Relaxed structures from a DFT study of interstitial F in amorphous In-Ga-Zn oxide (In:Ga:Zn = 1:2:1)

They can include metastable forms and reference structures, such as a clean host or a free molecule. Learned potentials proposed many of the starting structures, and made any amorphous part.

A periodic cell (FGa36In18O99Zn18, charge -1), relaxed in r2SCAN:
172
Lattice="12.8828 0 0 0 12.8828 0 0 0 12.8828" pbc="T T T"
O 11.375 0.126 0.052
O 3.624 5.623 0.312
O 3.362 2.706 0.482
Ga 1.132 9.243 0.647
O 12.73 5.221 0.762
Zn 4.801 1.368 0.924
O 9.394 6.854 0.894
Ga 4.583 7.195 0.879
In 1.692 6.349 1.006
O 8.66 2.015 1.245
O 6.397 6.688 1.152
O 10.266 10.189 1.194
In 8.219 10.536 1.205
Ga 9.295 3.781 1.309
In 10.955 8.203 1.269
Ga 6.235 4.792 1.441
Ga 2.297 12.004 1.424
Zn 12.224 1.062 1.529
O 2.381 10.189 1.573
Ga 5.202 11.159 1.617
O 6.826 12.009 1.564
O 0.236 8.072 1.787
O 4.002 12.563 1.839
O 3.185 7.498 2.027
O 1.001 0.096 2.247
O 7.887 4.63 2.161
Zn 3.274 3.781 2.27
Zn 8.135 6.963 2.381
O 5.227 9.539 2.443
O 5.889 1.727 2.492
Ga 12.521 4.43 2.473
O 10.629 3.913 2.566
O 1.701 4.921 2.618
Ga 7.675 1.36 2.687
O 12.829 2.611 2.835
O 4.958 4.736 2.771
O 8.044 9.073 2.844
Zn 3.35 9.135 2.975
O 11.111 0.506 3.182
Ga 1.367 1.592 3.43
O 11.033 8.089 3.393
O 3.023 2.29 3.483
Ga 12.826 8.522 3.599
Zn 4.62 1.243 3.942
Ga 6.399 9.026 3.877
Zn 12.637 11.948 3.864
O 8.114 12.826 3.858
O 12.327 5.474 4.009
O 0.56 10.2 3.98
In 10.75 2.394 4.063
O 8.485 2.523 4.094
O 8.784 6.404 4.057
O 10.778 10.876 4.081
Zn 8.241 4.445 4.221
Ga 5.182 5.688 4.331
Ga 9.87 12.4 4.282
O 5.41 7.522 4.426
In 9.577 9.241 4.526
In 1.5 5.672 4.576
Zn 10.693 6.219 4.637
O 0.699 0.641 4.844
O 1.068 7.687 4.822
O 3.372 9.509 4.86
O 5.952 10.6 4.864
O 3.59 12.631 4.853
O 3.554 5.766 5.25
O 6.632 5.041 5.329
O 7.662 8.756 5.444
Ga 4.259 11.03 5.469
O 5.632 1.734 5.642
O 10.004 0.76 5.69
In 7.789 1.082 5.735
O 1.429 3.921 5.729
In 1.415 9.579 5.85
O 11.433 2.967 5.943
Ga 2.087 0.23 5.983
O 9.422 4.97 6.049
O 10.24 7.772 5.992
In 8.121 6.718 6.075
O 9.017 11.033 6.106
In 3.967 7.675 6.187
Ga 7.218 10.631 6.215
Zn 6.364 3.48 6.548
O 1.379 11.554 6.592
O 6.696 12.454 6.816
Ga 0.12 3.486 6.925
In 3.11 3.656 6.88
Ga 4.857 0.605 7.007
Ga 11.303 1.186 7.016
O 3.099 1.432 7
O 12.583 9.377 7.102
O 7.861 2.512 7.284
O 4.256 11.553 7.265
O 0.221 1.656 7.448
Ga 10.155 3.946 7.368
O 2.878 9.04 7.351
O 5.435 7.137 7.541
Ga 11.016 8.498 7.459
O 4.915 3.937 7.659
O 11.314 12.296 7.672
O 11.941 4.753 7.787
F 2.789 5.874 7.752
Ga 9.694 11.414 7.786
O 6.785 9.952 7.875
O 10.37 2.251 8.213
O 8.077 7.126 8.168
In 0.054 11.144 8.175
Ga 6.609 8.246 8.418
O 1.728 3.692 8.542
O 10.154 9.78 8.533
Zn 5.197 5.513 8.683
Ga 3.244 10.323 8.673
O 5.389 0.843 8.841
O 11.102 7.37 8.937
In 6.189 11.717 8.88
O 8.619 12.429 8.946
In 8.561 1.69 9.102
O 9.47 4.517 9.083
Ga 12.083 5.87 9.229
In 1.1 1.757 9.318
O 1.812 11.355 9.265
Ga 8.369 5.895 9.522
Ga 2.284 5.195 9.573
O 0.906 6.479 9.691
O 6.741 5.122 9.892
O 4.466 10.965 9.91
O 2.901 8.772 10.005
O 3.921 5.952 10.148
O 5.962 8.337 10.127
O 0.06 9.496 10.158
O 12.797 0.087 10.268
Ga 4.516 1.526 10.299
O 12.428 2.762 10.382
In 10.911 8.87 10.436
O 2.699 1.29 10.51
Zn 10.456 3.536 10.482
Ga 1.258 8.13 10.482
O 4.675 3.326 10.602
Ga 4.248 7.689 10.6
O 6.973 11.076 10.702
Zn 8.859 11.53 10.725
O 7.504 2.201 10.833
O 11.558 5.236 10.888
O 10.083 1.662 10.958
Ga 6.478 3.693 11.003
O 8.857 6.745 11.076
In 0.861 11.352 11.119
O 10.53 10.745 11.165
O 2.077 4.347 11.296
Ga 11.842 1.189 11.418
Zn 3.905 11.875 11.501
Ga 6.054 9.624 11.587
O 5.09 0.668 11.905
In 0.14 4.024 11.966
Ga 3.81 4.121 12.115
Ga 10.292 6.071 12.129
O 11.295 7.703 12.137
Zn 8.813 1.33 12.348
O 1.544 7.9 12.327
O 4.745 8.228 12.28
Zn 6.626 12.389 12.31
Zn 2.078 1.52 12.379
O 2.24 12.335 12.45
O 9.818 4.286 12.519
O 8.574 12.292 12.514
Zn 7.76 7.339 12.583
O 7.537 9.21 12.633
O 5.859 4.035 12.729
O 5.119 10.879 12.656
O 0.23 2.036 12.785
Ga 11.096 11.233 12.84
O 0.004 10.546 12.869

A periodic cell (FGa36In18O99Zn18, charge -1), relaxed in HSE06:
172
Lattice="12.8828 0 0 0 12.8828 0 0 0 12.8828" pbc="T T T"
O 11.366 0.119 0.036
O 12.846 10.544 0.035
O 3.619 5.608 0.337
O 3.365 2.689 0.477
Ga 1.094 9.244 0.686
O 12.778 5.204 0.781
Zn 4.793 1.343 0.91
O 9.381 6.885 0.911
Ga 4.585 7.175 0.908
In 1.708 6.343 1.056
O 8.666 2.032 1.245
O 6.4 6.688 1.182
O 10.221 10.193 1.198
In 8.184 10.514 1.193
Ga 9.3 3.792 1.325
In 10.936 8.227 1.292
Ga 6.243 4.795 1.448
Ga 2.273 11.995 1.389
Zn 12.226 1.07 1.507
O 6.789 11.963 1.499
O 2.355 10.188 1.59
Ga 5.17 11.13 1.553
O 0.206 8.079 1.823
O 3.985 12.54 1.753
O 3.198 7.495 2.056
O 0.995 0.095 2.229
O 7.889 4.626 2.173
Zn 3.285 3.785 2.277
Zn 8.146 6.979 2.412
O 5.223 9.553 2.448
O 5.896 1.717 2.473
Ga 12.543 4.439 2.49
O 10.646 3.926 2.566
Ga 7.685 1.416 2.701
O 1.723 4.936 2.657
O 12.849 2.628 2.827
O 4.971 4.745 2.782
O 8.047 9.079 2.841
Zn 3.359 9.147 2.986
O 11.106 0.569 3.145
Ga 1.368 1.588 3.404
O 11.025 8.131 3.415
O 3.02 2.287 3.47
Ga 12.822 8.536 3.628
O 8.127 12.853 3.822
Zn 4.627 1.25 3.926
Ga 6.422 9.047 3.872
Zn 12.655 11.951 3.858
O 12.348 5.504 4.005
O 0.568 10.201 4.017
O 10.788 10.924 4.035
In 10.753 2.423 4.051
O 8.497 2.542 4.105
O 8.815 6.394 4.072
Zn 8.24 4.463 4.241
Ga 9.887 12.45 4.205
Ga 5.188 5.705 4.338
O 5.439 7.539 4.419
In 1.512 5.708 4.592
Zn 10.721 6.264 4.631
In 9.606 9.291 4.561
O 3.554 12.602 4.699
O 0.709 0.639 4.824
O 1.073 7.71 4.843
O 3.426 9.536 4.885
O 6.022 10.62 4.854
O 3.559 5.83 5.25
O 6.631 5.051 5.328
O 7.696 8.74 5.43
Ga 4.33 11.096 5.412
O 5.675 1.688 5.627
O 10.009 0.755 5.66
In 7.826 1.071 5.746
O 1.417 3.986 5.761
Ga 2.145 0.224 5.895
O 11.428 2.971 5.923
In 1.465 9.595 5.855
O 10.291 7.804 6.01
O 9.417 4.983 6.086
In 8.188 6.744 6.084
O 9.1 10.928 6.119
In 4.026 7.723 6.154
Ga 7.279 10.636 6.222
Zn 6.377 3.482 6.532
O 1.467 11.572 6.579
O 3.097 1.483 6.891
Ga 0.094 3.495 6.907
In 3.077 3.675 6.903
O 6.911 12.423 6.861
Ga 4.842 0.706 7.012
Ga 11.286 1.219 6.994
O 12.644 9.413 7.128
O 4.386 11.742 7.14
O 7.846 2.5 7.293
Ga 10.142 3.968 7.406
O 2.921 9.049 7.355
O 0.197 1.689 7.461
Ga 11.079 8.524 7.477
O 4.902 3.91 7.623
O 5.402 7.118 7.551
O 11.338 12.323 7.611
O 11.933 4.746 7.802
F 2.78 5.842 7.798
O 6.715 9.915 7.826
Ga 9.734 11.417 7.785
In 0.087 11.239 8.086
O 10.344 2.263 8.194
O 8.057 7.123 8.172
Ga 6.581 8.226 8.402
O 10.218 9.796 8.548
O 1.739 3.672 8.569
Zn 5.185 5.476 8.666
O 5.374 0.848 8.833
In 6.053 11.673 8.783
O 11.14 7.382 8.945
Ga 3.1 10.084 8.856
O 8.743 12.444 8.969
In 8.558 1.662 9.093
O 9.485 4.552 9.112
In 1.056 1.788 9.333
Ga 12.06 5.848 9.253
O 1.733 11.241 9.303
Ga 8.35 5.903 9.535
Ga 2.28 5.159 9.602
O 0.889 6.417 9.75
O 6.735 5.109 9.884
O 4.375 10.919 9.858
O 5.923 8.33 10.106
O 2.863 8.619 10.069
O 3.932 5.883 10.172
O 12.781 0.096 10.263
Ga 4.497 1.521 10.29
O 0.063 9.415 10.29
O 12.414 2.784 10.399
O 2.679 1.277 10.474
Zn 10.41 3.565 10.549
In 10.918 8.865 10.451
O 4.679 3.303 10.624
Ga 4.272 7.597 10.643
Ga 1.206 8.033 10.596
O 6.91 11.086 10.608
Zn 8.826 11.509 10.697
O 7.514 2.211 10.815
O 11.548 5.246 10.924
O 10.081 1.691 10.978
Ga 6.476 3.686 11.003
O 8.831 6.744 11.091
In 0.75 11.327 11.133
O 10.498 10.715 11.187
O 2.077 4.315 11.321
Ga 11.828 1.2 11.415
Ga 6.049 9.621 11.536
Zn 3.862 11.862 11.47
O 5.059 0.637 11.873
In 0.14 4.027 11.979
Ga 3.814 4.111 12.13
Ga 10.269 6.095 12.144
O 11.27 7.71 12.168
O 4.784 8.167 12.291
Zn 6.597 12.353 12.255
Zn 8.803 1.316 12.352
Zn 2.073 1.511 12.351
O 1.544 7.873 12.415
O 2.185 12.301 12.412
O 9.803 4.317 12.542
O 8.539 12.287 12.472
Zn 7.743 7.354 12.606
O 7.528 9.228 12.584
O 5.073 10.832 12.596
O 5.867 4.061 12.726
O 0.224 2.033 12.77
Ga 11.05 11.235 12.849
